Relaxed point defects in Ca3GeO (Pnma)

Each is one defect in a periodic cell, named by the atoms that it adds and removes. Nearby atoms may have rearranged, and its site needn't be the most stable one. Unless it was free, the lattice is the bulk crystal's, which may come from another functional.

In in place of one Ca atom (Ca47Ge16InO16, charge -1), relaxed in r2SCAN:
80
Lattice="-13.2972 0 0 -6.6486 -9.413 6.6692 -6.6486 9.413 6.6692" pbc="T T T"
O -13.292 -0.014 0.031
Ca -8.464 -0.323 1.432
Ca -1.848 -0.145 1.481
Ca -5.144 -0.141 1.821
Ca -11.854 -0.119 2.003
Ca -9.844 2.339 2.986
Ge -13.441 -2.509 3.206
O -9.808 0.021 3.163
Ca -3.331 2.335 3.175
O -9.99 -4.687 3.35
Ge -6.666 -2.37 3.34
O -16.597 -0.01 3.338
Ge -13.296 2.439 3.285
Ge -6.596 2.366 3.341
O -16.623 4.687 3.344
Ca -16.594 -2.362 3.503
Ca -10.181 -2.26 3.73
Ca -14.659 0.117 4.809
Ca -8.158 0.116 4.794
Ca -14.888 -4.812 4.923
Ca -8.238 4.57 4.907
Ca -8.275 -4.822 4.965
Ca -11.602 4.408 5.037
Ca -14.93 4.571 4.979
Ca -11.579 -5.009 5.054
Ca -18.233 -4.833 5.052
Ca -18.238 4.575 5.051
Ca -18.096 0.097 5.163
In -11.43 0.465 5.203
Ca -13.023 -2.256 6.275
Ca -13.179 7.041 6.389
Ca -6.659 -2.362 6.485
Ca -6.643 7.044 6.532
Ge -16.567 -7.049 6.609
O -13.28 -4.681 6.648
Ge -16.71 -2.403 6.636
Ge -16.676 7.002 6.608
Ge -9.93 -7.073 6.694
O -19.938 -4.725 6.668
O -6.661 -0.012 6.659
Ge -16.621 2.361 6.67
Ge -9.943 2.359 6.686
O -13.309 4.693 6.678
O -6.666 4.676 6.653
Ge -10.024 7.02 6.669
Ca -19.933 -7.076 6.836
Ge -9.923 -2.495 6.762
O -13.46 0.008 6.838
Ca -19.925 2.33 6.828
Ca -13.41 -7.061 6.926
Ca -13.473 2.331 6.988
Ca -14.99 -4.39 8.245
Ca -15.188 -0.332 8.188
Ca -8.49 -0.149 8.157
Ca -8.333 -4.624 8.316
Ca -8.394 4.795 8.254
Ca -15.037 5.014 8.316
Ca -18.325 -4.573 8.38
Ca -11.677 -4.572 8.375
Ca -18.356 4.836 8.403
Ca -11.718 4.83 8.399
Ca -18.464 -0.144 8.503
Ca -11.829 -0.141 8.487
Ca -16.539 2.347 9.732
Ca -10.01 2.334 9.869
O -16.615 -4.717 9.991
Ge -19.973 -2.371 9.996
Ge -13.332 -2.373 10.039
O -16.642 -0.015 10.023
O -9.981 -0.015 9.992
Ge -19.923 2.332 9.979
O -9.99 4.681 9.987
Ge -13.264 2.369 10.054
Ca -23.258 -2.37 10.16
Ca -16.721 -2.373 10.295
Ca -21.44 0.117 11.488
Ca -14.794 0.11 11.512
Ca -18.132 0.238 11.82
Ca -24.764 0.078 11.869
O -19.928 -0.01 13.314

In in place of one Ca atom (Ca47Ge16InO16, atomic moments summing to 0.5 μB), loosely relaxed in r2SCAN:
80
Lattice="-13.2972 0 0 -6.6486 -9.413 6.6692 -6.6486 9.413 6.6692" pbc="T T T"
O -13.296 -0.014 0.017
Ca -8.464 -0.318 1.46
Ca -1.84 -0.14 1.489
Ca -5.147 -0.128 1.821
Ca -11.84 -0.114 1.946
Ca -9.833 2.331 2.997
Ge -13.403 -2.455 3.241
O -9.851 0.008 3.202
Ca -3.336 2.335 3.182
O -9.989 -4.694 3.345
Ge -6.661 -2.37 3.343
O -16.605 -0.01 3.335
Ge -13.28 2.375 3.309
Ge -6.61 2.363 3.345
O -16.618 4.694 3.333
O -9.971 4.686 3.326
Ca -16.611 -2.361 3.495
Ca -10.168 -2.29 3.67
Ca -14.701 0.093 4.821
Ca -8.156 0.095 4.807
Ca -14.906 -4.804 4.942
Ca -8.241 4.584 4.909
Ca -11.598 -5.012 5.035
Ca -18.242 -4.831 5.043
Ca -8.273 -4.811 4.953
Ca -11.604 4.404 5.034
Ca -18.248 4.571 5.04
Ca -14.945 4.584 4.995
Ca -18.103 0.104 5.159
In -11.403 0.485 5.235
Ca -13.068 -2.289 6.321
Ca -13.179 7.039 6.399
Ca -6.632 -2.358 6.487
Ca -6.638 7.046 6.525
Ge -16.579 -7.045 6.625
Ge -16.698 -2.399 6.627
Ge -16.677 7.005 6.617
Ge -9.924 -7.047 6.699
O -19.948 -4.718 6.673
O -13.285 -4.691 6.652
Ge -9.964 -2.408 6.711
O -6.655 -0.014 6.662
Ge -9.942 2.344 6.692
Ge -16.617 2.365 6.666
O -13.306 4.683 6.672
O -6.667 4.678 6.657
Ge -10.017 7.014 6.676
Ca -19.939 -7.076 6.807
O -13.42 0 6.801
Ca -19.925 2.328 6.819
Ca -13.419 -7.066 6.919
Ca -13.484 2.326 6.979
Ca -15.164 -0.325 8.187
Ca -8.469 -0.138 8.18
Ca -8.338 -4.593 8.309
Ca -14.988 -4.401 8.259
Ca -8.375 4.804 8.273
Ca -15.028 5.007 8.315
Ca -18.305 -4.586 8.364
Ca -11.685 -4.593 8.375
Ca -18.34 4.817 8.387
Ca -11.717 4.819 8.396
Ca -18.447 -0.13 8.494
Ca -11.819 -0.127 8.494
Ca -16.53 2.343 9.737
Ca -10.002 2.334 9.889
Ge -19.98 -2.39 9.98
Ge -13.319 -2.373 10.032
O -16.638 -0.015 10.019
O -9.978 -0.014 10.002
Ge -19.934 2.338 9.976
Ge -13.268 2.368 10.044
O -9.985 4.685 9.985
Ca -23.278 -2.363 10.175
Ca -16.721 -2.375 10.283
Ca -21.449 0.108 11.507
Ca -14.797 0.098 11.507
Ca -18.133 0.241 11.82
Ca -24.768 0.087 11.862
O -19.932 -0.013 13.32

In in place of one Ca atom (Ca47Ge16InO16, charge +1), relaxed in HSE06:
80
Lattice="-13.2972 0 0 -6.6486 -9.413 6.6692 -6.6486 9.413 6.6692" pbc="T T T"
Ca -1.728 -0.385 1.607
Ca -8.368 -0.175 1.601
Ca -11.7 -0.155 1.696
Ca -5.044 -0.153 1.744
Ca -9.955 2.354 3.094
Ca -3.217 2.353 3.074
Ge -6.676 -2.353 3.282
O -16.614 -0.017 3.329
O -9.965 0.006 3.322
Ge -13.258 2.351 3.294
Ge -6.6 2.352 3.304
Ge -13.303 -2.358 3.363
Ca -16.765 -2.394 3.633
Ca -9.92 -2.358 3.552
Ca -14.905 -4.815 4.944
Ca -14.914 0.059 4.94
Ca -8.24 0.185 4.938
Ca -8.239 4.525 4.937
Ca -14.913 4.648 4.937
Ca -8.222 -4.935 4.957
Ca -11.571 -4.821 5.042
Ca -18.263 -5.086 5.104
Ca -11.548 0.111 5.058
Ca -18.21 0.267 5.063
Ca -18.211 4.441 5.059
Ca -11.551 4.597 5.055
Ca -6.562 -2.337 6.319
Ca -6.561 7.045 6.32
Ca -13.263 -2.351 6.486
Ca -13.264 7.057 6.485
Ge -9.843 -7.059 6.645
Ge -10.019 -2.334 6.647
O -13.291 0.016 6.643
Ge -16.547 2.356 6.648
Ge -9.964 2.357 6.64
O -13.292 4.691 6.642
Ge -10.02 7.036 6.645
O -13.273 -9.403 6.669
Ge -16.553 -7.057 6.677
O -13.272 -4.716 6.67
O -6.664 -4.604 6.671
Ge -16.63 -2.351 6.681
O -19.937 0.014 6.663
O -19.936 4.696 6.662
Ge -16.631 7.055 6.68
O -6.666 9.32 6.674
Ca -13.342 -7.059 6.867
Ca -13.331 2.353 6.856
Ca -19.988 2.354 6.97
In -20.316 -7.068 7.256
Ca -15.015 -4.53 8.273
Ca -8.371 -4.326 8.275
Ca -8.367 -0.267 8.272
Ca -15.011 -0.154 8.279
Ca -15.009 4.861 8.281
Ca -8.364 4.976 8.273
Ca -18.351 -4.553 8.363
Ca -11.692 -4.553 8.413
Ca -18.334 -0.207 8.385
Ca -11.691 -0.112 8.404
Ca -11.691 4.819 8.404
Ca -18.334 4.916 8.385
Ca -16.669 2.354 9.738
Ca -9.847 2.354 9.723
Ge -13.27 2.352 9.944
O -23.262 -4.69 9.997
O -16.615 -4.712 9.991
Ge -19.951 -2.344 10.032
Ge -13.325 -2.349 9.954
O -23.275 0.019 10.014
O -16.61 0.007 10.002
Ge -19.893 2.351 10.045
O -23.274 4.689 10.012
O -16.611 4.701 10.003
Ca -16.571 -2.348 10.219
Ca -23.411 -2.313 10.3
Ca -21.555 0.11 11.615
Ca -14.874 0.228 11.626
Ca -18.217 0.114 11.714
Ca -24.908 0.381 11.775

In in place of one Ca atom (Ca47Ge16InO16, atomic moments summing to 0.5 μB), relaxed in HSE06:
80
Lattice="-13.2972 0 0 -6.6486 -9.413 6.6692 -6.6486 9.413 6.6692" pbc="T T T"
O -6.642 0.006 0.007
Ca -1.713 -0.372 1.62
Ca -8.364 -0.122 1.626
Ca -11.697 -0.248 1.693
Ca -5.028 -0.098 1.727
Ca -10.059 2.354 3.097
Ca -3.171 2.353 3.099
O -9.966 -4.721 3.349
Ge -6.676 -2.343 3.265
O -16.621 -0.017 3.339
O -9.981 -0.002 3.332
Ge -6.626 2.352 3.31
O -3.347 -4.73 3.354
Ge -13.311 -2.375 3.393
Ge -13.279 2.352 3.378
Ca -16.807 -2.396 3.616
Ca -9.862 -2.373 3.577
Ca -8.239 -5.027 5.015
Ca -14.936 -4.798 4.97
Ca -11.593 -4.809 5.041
Ca -14.938 0.019 4.964
Ca -8.273 0.24 4.958
Ca -18.235 0.282 5.05
Ca -18.236 4.424 5.048
Ca -8.272 4.467 4.958
Ca -11.58 4.64 5.049
Ca -14.937 4.688 4.963
Ca -18.299 -5.114 5.12
Ca -11.578 0.067 5.051
Ca -6.609 -2.311 6.278
Ca -6.608 7.019 6.278
Ca -13.279 -2.36 6.544
Ca -13.28 7.067 6.544
O -13.302 0.002 6.649
Ge -9.98 2.355 6.648
O -13.303 4.705 6.648
Ge -16.525 -7.058 6.694
Ge -9.955 -7.059 6.692
O -13.29 -4.713 6.677
O -6.669 -4.519 6.686
Ge -16.625 -2.341 6.685
Ge -10.024 -2.329 6.666
O -6.652 0.024 6.669
Ge -16.579 2.354 6.655
O -6.652 4.684 6.669
Ge -16.626 7.046 6.685
Ge -10.025 7.033 6.666
O -6.669 9.227 6.687
Ca -13.317 -7.06 6.815
Ca -13.335 2.354 6.776
Ca -19.977 2.353 7.002
In -20.15 -7.06 7.279
Ca -15.01 -4.584 8.297
Ca -8.36 -4.334 8.289
Ca -8.365 -0.267 8.294
Ca -14.994 -0.106 8.313
Ca -14.993 4.813 8.314
Ca -8.364 4.974 8.295
Ca -11.676 -4.609 8.395
Ca -18.345 -4.458 8.361
Ca -18.326 -0.236 8.377
Ca -11.698 -0.07 8.403
Ca -11.698 4.777 8.402
Ca -18.326 4.943 8.377
Ca -16.715 2.354 9.741
Ca -9.845 2.354 9.739
Ge -13.324 -2.363 9.935
Ge -13.295 2.353 9.867
O -23.269 -4.69 10.007
O -16.629 -4.704 10.002
O -16.614 0.015 10.019
O -9.995 0.024 10.024
Ge -19.959 -2.33 10.062
Ge -19.924 2.353 10.052
Ca -16.51 -2.333 10.246
Ca -23.456 -2.31 10.285
Ca -21.585 0.093 11.639
Ca -18.24 0.102 11.712
Ca -14.888 0.322 11.685
Ca -24.946 0.408 11.791

In in place of one Ca atom (Ca47Ge16InO16, charge -1), relaxed in HSE06:
80
Lattice="-13.2972 0 0 -6.6486 -9.413 6.6692 -6.6486 9.413 6.6692" pbc="T T T"
O -6.647 0.002 0.005
Ca -1.712 -0.367 1.612
Ca -8.371 -0.106 1.618
Ca -11.706 -0.283 1.704
Ca -5.029 -0.078 1.724
Ca -10.088 2.354 3.099
Ca -3.152 2.354 3.096
Ge -6.676 -2.331 3.254
O -16.618 -0.019 3.341
O -9.983 -0.009 3.335
Ge -6.626 2.352 3.327
O -9.962 -4.729 3.354
O -3.353 -4.736 3.354
Ge -13.318 -2.39 3.401
Ge -13.28 2.353 3.4
Ca -16.814 -2.402 3.62
Ca -9.841 -2.386 3.591
Ca -8.268 0.255 4.947
Ca -8.268 4.452 4.946
Ca -8.227 -5.094 5.044
Ca -14.935 -4.821 4.965
Ca -14.927 0.017 4.956
Ca -18.227 0.294 5.05
Ca -18.228 4.412 5.049
Ca -14.927 4.691 4.956
Ca -18.31 -5.157 5.149
Ca -11.588 -4.827 5.051
Ca -11.573 0.061 5.059
Ca -11.575 4.646 5.058
Ca -6.613 -2.297 6.253
Ca -6.613 7.004 6.252
Ca -13.284 -2.368 6.549
Ca -13.284 7.075 6.548
O -13.303 -0.009 6.645
Ge -9.972 2.354 6.638
O -13.303 4.716 6.645
Ge -16.452 -7.058 6.708
Ge -10.062 -7.058 6.711
O -13.295 -4.708 6.675
O -19.965 -4.461 6.696
Ge -16.625 -2.331 6.689
Ge -10.028 -2.324 6.674
O -6.652 0.028 6.667
Ge -16.586 2.355 6.651
Ca -13.331 2.354 6.739
O -6.652 4.679 6.666
Ge -16.626 7.035 6.688
Ge -10.029 7.027 6.673
O -19.965 9.167 6.696
Ca -13.3 -7.06 6.806
Ca -19.981 2.353 6.998
In -20.059 -7.06 7.245
Ca -15.017 -4.6 8.289
Ca -8.358 -4.339 8.282
Ca -8.373 -0.264 8.287
Ca -14.988 -0.091 8.316
Ca -14.987 4.799 8.318
Ca -8.371 4.971 8.288
Ca -11.678 -4.629 8.394
Ca -18.355 -4.423 8.373
Ca -18.331 -0.236 8.382
Ca -11.717 -0.064 8.413
Ca -11.718 4.771 8.414
Ca -18.332 4.942 8.383
Ca -16.721 2.354 9.726
Ca -9.858 2.354 9.717
Ge -13.299 2.352 9.8
Ge -13.324 -2.375 9.923
O -23.266 -4.688 10.01
O -16.631 -4.698 10.004
O -16.61 0.024 10.023
O -10.001 0.03 10.023
Ge -19.931 2.352 10.032
Ge -19.966 -2.315 10.069
Ca -23.463 -2.304 10.289
Ca -16.488 -2.32 10.26
Ca -21.584 0.116 11.635
Ca -18.235 0.121 11.722
Ca -14.876 0.389 11.714
Ca -24.958 0.451 11.82

Zr in place of one Ca atom (Ca47Ge16O16Zr, charge +2), relaxed in r2SCAN:
80
Lattice="-13.2972 0 0 -6.6486 -9.413 6.6692 -6.6486 9.413 6.6692" pbc="T T T"
Ca -1.767 -0.26 1.607
Ca -8.389 -0.23 1.597
Ca -11.675 -0.189 1.741
Ca -5.087 -0.231 1.778
Ge -13.309 2.351 3.095
Ca -9.935 2.353 3.101
Ca -3.341 2.353 3.077
Ge -6.687 -2.37 3.345
Ge -13.327 -2.319 3.327
O -9.972 0.003 3.341
O -3.327 -0.001 3.336
Ge -6.606 2.355 3.303
O -9.97 4.703 3.339
O -3.329 4.708 3.337
Ca -16.647 -2.369 3.619
Ca -9.964 -2.363 3.594
Ca -14.875 -4.877 4.915
Ca -8.216 -4.904 4.889
Ca -14.884 0.166 4.921
Ca -8.213 0.173 4.922
Ca -14.886 4.543 4.922
Ca -8.216 4.537 4.926
Ca -18.205 -4.974 5.067
Ca -11.538 -4.905 5.086
Ca -18.199 0.198 5.095
Ca -11.529 0.153 5.099
Ca -18.203 4.511 5.094
Ca -11.529 4.556 5.097
Ca -13.276 -2.357 6.397
Ca -6.611 -2.369 6.404
Ca -13.275 7.062 6.397
Ca -6.61 7.08 6.404
Ge -16.546 2.358 6.629
Ge -9.958 2.352 6.631
O -13.29 -9.399 6.675
O -19.948 -9.195 6.698
Ge -16.684 -7.059 6.702
Ge -9.724 -7.059 6.655
O -19.948 -4.923 6.699
O -13.289 -4.723 6.673
Ge -16.662 -2.367 6.667
Ge -10.006 -2.366 6.655
O -19.942 -0.021 6.671
O -13.292 0.01 6.656
O -19.942 4.729 6.675
O -13.292 4.695 6.655
Ge -16.66 7.07 6.667
Ge -10.008 7.076 6.654
Ca -19.967 2.354 6.937
Zr -20.081 -7.058 7.048
Ca -13.361 -7.06 6.954
Ca -13.297 2.353 6.964
Ca -15.048 -0.217 8.242
Ca -15.044 4.926 8.243
Ca -15.034 -4.477 8.267
Ca -8.414 -4.449 8.28
Ca -8.389 -0.238 8.251
Ca -8.391 4.948 8.254
Ca -18.322 -4.519 8.409
Ca -11.733 -4.476 8.443
Ca -18.373 -0.215 8.428
Ca -11.714 -0.202 8.425
Ca -18.369 4.925 8.426
Ca -11.711 4.911 8.42
Ca -16.622 2.353 9.698
Ca -9.933 2.353 9.696
Ge -19.976 -2.387 9.996
Ge -13.334 -2.338 10.011
O -23.263 0.011 10.002
O -16.619 0.009 10
Ge -19.895 2.355 10.017
Ge -13.256 2.356 9.991
O -23.266 4.696 10.003
O -16.616 4.697 10
Ca -23.294 -2.338 10.29
Ca -16.612 -2.344 10.264
Ca -21.52 0.171 11.582
Ca -14.862 0.198 11.554
Ca -24.85 0.268 11.737
Ca -18.186 0.199 11.758

Zr in place of one Ca atom (Ca47Ge16O16Zr, atomic moments summing to 1.1 μB), relaxed in r2SCAN:
80
Lattice="-13.2972 0 0 -6.6486 -9.413 6.6692 -6.6486 9.413 6.6692" pbc="T T T"
O -6.657 0.001 0.005
O -0.008 0.006 0.009
Ca -1.811 -0.205 1.52
Ca -8.451 -0.213 1.56
Ca -5.116 -0.161 1.793
Ca -11.802 -0.116 1.852
Ca -9.957 2.353 3.076
Ca -3.292 2.351 3.089
Ge -13.337 -2.355 3.326
Ge -6.697 -2.355 3.326
O -16.61 -0.002 3.326
O -9.972 4.706 3.338
O -10.014 0.01 3.385
Ge -13.199 2.334 3.378
Ge -6.61 2.354 3.357
Ca -16.629 -2.351 3.588
Ca -10.047 -2.341 3.623
Ca -14.755 0.156 4.838
Ca -14.857 -4.868 4.9
Ca -8.204 -4.853 4.882
Ca -8.189 0.118 4.894
Ca -14.849 4.552 4.888
Ca -8.202 4.563 4.889
Ca -11.534 -4.952 5.101
Ca -18.181 -4.918 5.104
Ca -18.138 0.198 5.118
Ca -18.177 4.508 5.106
Ca -11.534 4.483 5.102
Zr -11.429 0.249 5.212
Ca -13.206 -2.358 6.404
Ca -6.567 -2.349 6.417
Ca -13.256 7.064 6.408
Ca -6.593 7.065 6.439
O -13.235 -0.002 6.638
Ge -9.96 2.279 6.625
Ge -16.577 -7.052 6.673
Ge -9.926 -7.055 6.673
O -13.294 -4.713 6.668
O -6.656 -4.7 6.672
Ge -16.657 -2.356 6.667
Ge -10.042 -2.3 6.655
O -19.933 -0.004 6.67
Ge -16.565 2.355 6.657
O -13.297 4.711 6.663
O -6.657 4.698 6.669
Ge -16.675 7.066 6.677
Ge -10.019 7.052 6.67
Ca -20.009 -7.053 6.928
Ca -13.362 -7.064 6.937
Ca -19.965 2.342 6.899
Ca -13.34 2.355 6.895
Ca -15.067 -4.495 8.226
Ca -8.441 -4.447 8.205
Ca -15.065 -0.21 8.198
Ca -8.432 -0.192 8.21
Ca -15.07 4.924 8.228
Ca -8.425 4.881 8.223
Ca -18.39 -4.551 8.444
Ca -11.748 -4.56 8.446
Ca -18.385 4.853 8.439
Ca -11.754 4.889 8.443
Ca -18.395 -0.158 8.453
Ca -11.752 -0.191 8.468
Ca -16.577 2.351 9.732
Ca -9.974 2.346 9.751
O -9.968 -4.702 9.997
Ge -13.34 -2.361 10
Ge -19.99 -2.349 9.989
O -23.271 0.004 10.01
O -16.611 0.001 9.995
Ge -19.901 2.355 10.006
Ge -13.247 2.357 10.003
O -16.625 4.703 10.002
O -9.974 4.7 9.993
Ca -16.645 -2.352 10.258
Ca -23.292 -2.346 10.276
Ca -14.83 0.156 11.541
Ca -21.491 0.169 11.553
Ca -24.811 0.204 11.815
Ca -18.168 0.211 11.784

Zr in place of one Ca atom (Ca47Ge16O16Zr, charge +1, atomic moments summing to 0.6 μB), relaxed in r2SCAN:
80
Lattice="-13.2972 0 0 -6.6486 -9.413 6.6692 -6.6486 9.413 6.6692" pbc="T T T"
O -6.667 0.001 0.018
O -0.011 0.006 0.01
Ca -1.787 -0.231 1.55
Ca -8.408 -0.245 1.598
Ca -11.766 -0.151 1.775
Ca -5.089 -0.164 1.763
Ca -3.297 2.347 3.078
Ca -9.891 2.387 3.06
O -9.981 -4.713 3.338
Ge -13.336 -2.347 3.318
Ge -6.715 -2.34 3.333
O -3.324 -0.005 3.326
O -9.965 4.713 3.34
Ge -13.168 2.273 3.429
Ge -6.63 2.34 3.367
O -10.118 0.023 3.493
Ca -16.658 -2.357 3.597
Ca -10.089 -2.367 3.638
Ca -14.865 -4.864 4.912
Ca -8.212 -4.862 4.897
Ca -14.836 0.135 4.866
Ca -14.849 4.547 4.898
Ca -8.203 4.574 4.896
Ca -8.231 0.122 4.962
Ca -11.545 -5.003 5.093
Ca -18.19 -4.942 5.106
Ca -18.185 0.208 5.089
Zr -11.535 0.315 5.098
Ca -18.179 4.485 5.105
Ca -11.535 4.454 5.104
Ca -13.161 -2.365 6.359
Ca -6.565 -2.352 6.413
Ca -13.235 7.064 6.39
Ca -6.591 7.062 6.415
O -13.132 0.024 6.545
Ge -9.991 2.244 6.62
Ge -16.557 2.341 6.648
Ge -16.592 -7.064 6.693
Ge -9.924 -7.061 6.683
O -19.951 -4.707 6.686
O -13.29 -4.71 6.669
Ge -16.645 -2.342 6.659
Ge -10.023 -2.296 6.658
O -19.935 -0.005 6.678
O -13.301 4.714 6.672
O -6.661 4.696 6.67
Ge -10.018 7.05 6.674
Ge -16.679 7.078 6.69
Ca -19.986 2.343 6.915
Ca -20.015 -7.058 6.954
Ca -13.386 -7.061 6.965
Ca -13.381 2.387 6.95
Ca -15.047 -4.439 8.234
Ca -8.43 -4.435 8.219
Ca -15.029 -0.246 8.241
Ca -8.418 4.914 8.237
Ca -15.071 4.971 8.242
Ca -8.374 -0.217 8.275
Ca -11.734 -4.554 8.436
Ca -18.369 -4.539 8.439
Ca -18.356 -0.161 8.422
Ca -11.691 -0.163 8.439
Ca -18.387 4.849 8.437
Ca -11.755 4.896 8.447
Ca -16.553 2.35 9.71
Ca -9.951 2.351 9.741
O -23.259 -4.708 10.001
Ge -19.983 -2.356 9.989
Ge -13.324 -2.341 9.985
O -23.268 0.005 10.016
O -16.606 0.002 9.993
Ge -19.917 2.348 10.003
Ge -13.25 2.349 10.004
O -9.978 4.7 9.999
Ca -23.305 -2.347 10.294
Ca -16.67 -2.348 10.285
Ca -21.527 0.17 11.599
Ca -14.864 0.163 11.574
Ca -24.848 0.22 11.777
Ca -18.201 0.24 11.758

Zr in place of one Ca atom (Ca47Ge16O16Zr, charge +2), relaxed in HSE06:
80
Lattice="-13.2972 0 0 -6.6486 -9.413 6.6692 -6.6486 9.413 6.6692" pbc="T T T"
Ca -1.767 -0.251 1.61
Ca -8.386 -0.217 1.597
Ca -11.674 -0.162 1.739
Ca -5.081 -0.21 1.773
Ge -13.319 2.353 3.086
Ca -9.921 2.353 3.103
Ca -3.336 2.353 3.081
Ge -6.68 -2.372 3.345
Ge -13.326 -2.321 3.317
O -9.972 0.005 3.339
O -3.328 -0.003 3.337
Ge -6.61 2.353 3.315
O -9.972 4.702 3.339
O -3.327 4.709 3.337
Ca -16.663 -2.37 3.628
Ca -9.969 -2.361 3.591
Ca -14.881 -4.874 4.922
Ca -8.223 -4.9 4.889
Ca -14.889 0.159 4.924
Ca -8.219 0.162 4.926
Ca -14.892 4.548 4.927
Ca -8.221 4.546 4.928
Ca -18.201 -4.988 5.064
Ca -11.538 -4.908 5.089
Ca -18.2 0.198 5.094
Ca -11.53 0.152 5.095
Ca -18.202 4.509 5.092
Ca -11.533 4.555 5.092
Ca -13.276 -2.356 6.402
Ca -6.607 -2.362 6.403
Ca -13.276 7.064 6.401
Ca -6.607 7.07 6.403
Ge -16.56 2.353 6.626
Ge -9.95 2.354 6.627
O -13.288 -9.397 6.673
O -19.948 -9.178 6.695
Ge -16.682 -7.058 6.701
Ge -9.706 -7.059 6.662
O -19.948 -4.942 6.696
O -13.287 -4.722 6.674
Ge -16.669 -2.371 6.678
Ge -10 -2.371 6.662
O -19.942 -0.015 6.673
O -13.291 0.011 6.651
O -19.942 4.723 6.672
O -13.291 4.696 6.651
Ge -16.668 7.079 6.678
Ge -10 7.077 6.661
Ca -13.356 -7.06 6.948
Ca -19.968 2.354 6.939
Zr -20.097 -7.06 7.031
Ca -13.296 2.354 6.955
Ca -15.044 -0.205 8.241
Ca -15.041 4.912 8.244
Ca -15.033 -4.489 8.268
Ca -8.413 -4.455 8.281
Ca -8.389 -0.234 8.252
Ca -8.386 4.943 8.254
Ca -18.32 -4.544 8.406
Ca -11.728 -4.496 8.44
Ca -18.367 -0.199 8.423
Ca -11.712 -0.187 8.42
Ca -18.366 4.906 8.42
Ca -11.71 4.894 8.418
Ca -16.61 2.354 9.698
Ca -9.92 2.354 9.696
Ge -19.974 -2.385 9.985
Ge -13.329 -2.334 10.015
O -23.263 0.012 10
O -16.618 0.01 9.999
Ge -19.896 2.353 10.01
Ge -13.259 2.354 10.017
O -23.264 4.696 10.001
O -16.619 4.698 10
Ca -23.311 -2.336 10.295
Ca -16.619 -2.344 10.258
Ca -21.528 0.169 11.588
Ca -14.87 0.196 11.557
Ca -24.848 0.282 11.735
Ca -18.184 0.201 11.759

Zr in place of one Ca atom (Ca47Ge16O16Zr, charge +1, atomic moments summing to 0.6 μB), relaxed in HSE06:
80
Lattice="-13.2972 0 0 -6.6486 -9.413 6.6692 -6.6486 9.413 6.6692" pbc="T T T"
O -6.639 0.003 0.003
Ca -8.373 -0.223 1.603
Ca -1.75 -0.228 1.614
Ca -11.674 -0.152 1.745
Ca -5.065 -0.206 1.757
Ca -3.289 2.349 3.033
Ca -9.933 2.35 3.076
Ge -13.283 2.348 3.178
Ge -6.675 -2.377 3.338
Ge -13.323 -2.323 3.32
O -9.962 -0.002 3.337
O -3.325 -0.006 3.333
Ge -6.608 2.349 3.339
O -9.962 4.701 3.337
O -3.324 4.705 3.333
Ca -16.665 -2.369 3.629
Ca -9.968 -2.362 3.598
Ca -14.88 -4.882 4.927
Ca -8.241 -4.937 4.897
Ca -14.89 0.183 4.924
Ca -8.229 0.17 4.935
Ca -14.886 4.516 4.919
Ca -8.224 4.531 4.931
Ca -18.198 -5.013 5.054
Ca -11.544 -4.915 5.085
Ca -18.204 0.223 5.078
Ca -11.546 0.194 5.073
Ca -18.202 4.477 5.082
Ca -11.543 4.505 5.075
Ca -13.269 -2.35 6.398
Ca -6.601 -2.376 6.385
Ca -13.269 7.049 6.396
Ca -6.6 7.077 6.383
Ge -9.785 -7.063 6.638
O -19.942 -9.194 6.688
Ge -16.65 -7.063 6.691
O -19.943 -4.936 6.689
O -13.287 -4.717 6.672
Ge -16.665 -2.38 6.678
Ge -9.996 -2.376 6.663
O -19.939 -0.024 6.668
O -13.291 0.009 6.655
Ge -16.568 2.349 6.658
Ge -9.943 2.35 6.652
O -19.939 4.725 6.669
O -13.29 4.69 6.655
Ge -16.665 7.077 6.678
Ge -9.995 7.076 6.662
Ca -13.31 2.35 6.947
Ca -19.976 2.352 6.949
Zr -20.03 -7.065 6.969
Ca -13.332 -7.064 6.953
Ca -15.025 -4.491 8.268
Ca -8.401 -4.485 8.28
Ca -8.375 -0.256 8.258
Ca -15.036 -0.205 8.252
Ca -15.038 4.905 8.25
Ca -8.377 4.957 8.256
Ca -18.326 -4.563 8.417
Ca -11.717 -4.509 8.43
Ca -18.356 -0.211 8.406
Ca -11.696 -0.18 8.406
Ca -18.361 4.911 8.411
Ca -11.7 4.879 8.41
Ca -16.65 2.35 9.705
Ca -9.885 2.35 9.688
Ge -19.971 -2.388 9.987
Ge -13.324 -2.334 10.007
O -23.255 0.004 9.997
O -16.624 0 9.994
Ge -19.906 2.349 10.018
Ge -13.258 2.349 10.017
O -23.256 4.696 9.997
O -16.625 4.7 9.995
Ca -16.618 -2.352 10.264
Ca -23.313 -2.345 10.296
Ca -21.533 0.169 11.599
Ca -14.893 0.223 11.569
Ca -24.848 0.299 11.72
Ca -18.195 0.201 11.751
